Relaxed structures from a DFT study of the reaction Ru(EtCp)(dmpd)* → Ru(dmpd)* + (EtCp)* on Ru(0001) precovered with 5.0 H per nm²

They can include metastable forms and reference structures, such as a clean host or a free molecule. Learned potentials proposed many of the starting structures, and made any amorphous part.

A slab (H8Ru100), relaxed in rev-vdW-DF2 with the first 50 atoms held:
108
Lattice="13.5531 0 0 -6.7765 11.7373 0 0 0 27.5" pbc="T T F"
Ru 0 1.565 6
Ru 2.711 1.565 6
Ru 5.421 1.565 6
Ru 8.132 1.565 6
Ru 10.842 1.565 6
Ru -1.355 3.912 6
Ru 1.355 3.912 6
Ru 4.066 3.912 6
Ru 6.777 3.912 6
Ru 9.487 3.912 6
Ru -2.711 6.26 6
Ru 0 6.26 6
Ru 2.711 6.26 6
Ru 5.421 6.26 6
Ru 8.132 6.26 6
Ru -4.066 8.607 6
Ru -1.355 8.607 6
Ru 1.355 8.607 6
Ru 4.066 8.607 6
Ru 6.776 8.607 6
Ru -5.421 10.955 6
Ru -2.711 10.955 6
Ru 0 10.955 6
Ru 2.711 10.955 6
Ru 5.421 10.955 6
Ru 1.355 0.782 8.138
Ru 4.066 0.782 8.138
Ru 6.777 0.782 8.138
Ru 9.487 0.782 8.138
Ru 12.198 0.782 8.138
Ru 0 3.13 8.138
Ru 2.711 3.13 8.138
Ru 5.421 3.13 8.138
Ru 8.132 3.13 8.138
Ru 10.843 3.13 8.138
Ru -1.355 5.477 8.138
Ru 1.355 5.477 8.138
Ru 4.066 5.477 8.138
Ru 6.777 5.477 8.138
Ru 9.487 5.477 8.138
Ru -2.711 7.825 8.138
Ru 0 7.825 8.138
Ru 2.711 7.825 8.138
Ru 5.421 7.825 8.138
Ru 8.132 7.825 8.138
Ru -4.066 10.172 8.138
Ru -1.355 10.172 8.138
Ru 1.355 10.172 8.138
Ru 4.066 10.172 8.138
Ru 6.777 10.172 8.138
Ru 0 1.562 10.264
Ru 2.713 1.566 10.275
Ru 5.427 1.566 10.27
Ru 8.124 1.569 10.263
Ru 10.839 1.567 10.274
Ru -1.355 3.912 10.279
Ru 1.354 3.913 10.257
Ru 4.064 3.912 10.278
Ru 6.782 3.914 10.264
Ru 9.48 3.916 10.265
Ru -2.716 6.264 10.267
Ru 0 6.261 10.278
Ru 2.713 6.26 10.261
Ru 5.422 6.26 10.272
Ru 8.133 6.261 10.276
Ru -4.063 8.601 10.264
Ru -1.36 8.611 10.265
Ru 1.355 8.606 10.276
Ru 4.067 8.608 10.263
Ru 6.777 8.603 10.263
Ru -5.422 10.954 10.283
Ru -2.708 10.951 10.27
Ru -0.005 10.958 10.263
Ru 2.712 10.955 10.276
Ru 5.423 10.953 10.266
Ru 6.79 0.772 12.332
Ru 8.136 3.125 12.33
Ru 4.082 5.48 12.334
Ru 6.773 5.477 12.332
Ru 9.489 5.476 12.332
Ru -2.704 7.823 12.332
Ru 5.433 7.819 12.33
Ru 8.132 7.832 12.331
Ru -1.34 10.167 12.333
Ru 1.364 0.778 12.375
Ru 4.085 0.773 12.374
Ru 9.455 0.798 12.351
Ru 12.188 0.786 12.4
Ru 0.012 3.138 12.372
Ru 2.707 3.147 12.352
Ru 5.435 3.144 12.35
Ru 10.812 3.149 12.351
Ru -1.383 5.494 12.352
Ru 1.366 5.473 12.373
Ru -0.028 7.842 12.352
Ru 2.721 7.819 12.373
Ru -4.053 10.144 12.353
Ru 6.782 10.13 12.354
Ru 1.328 10.187 12.35
Ru 4.063 10.158 12.374
H 10.837 0.004 13.417
H -1.357 2.35 13.417
H 4.094 2.361 13.417
H 0.024 4.687 13.425
H 1.377 7.028 13.418
H 2.73 9.371 13.425
H -4.036 11.717 13.422
H 6.77 11.73 13.413
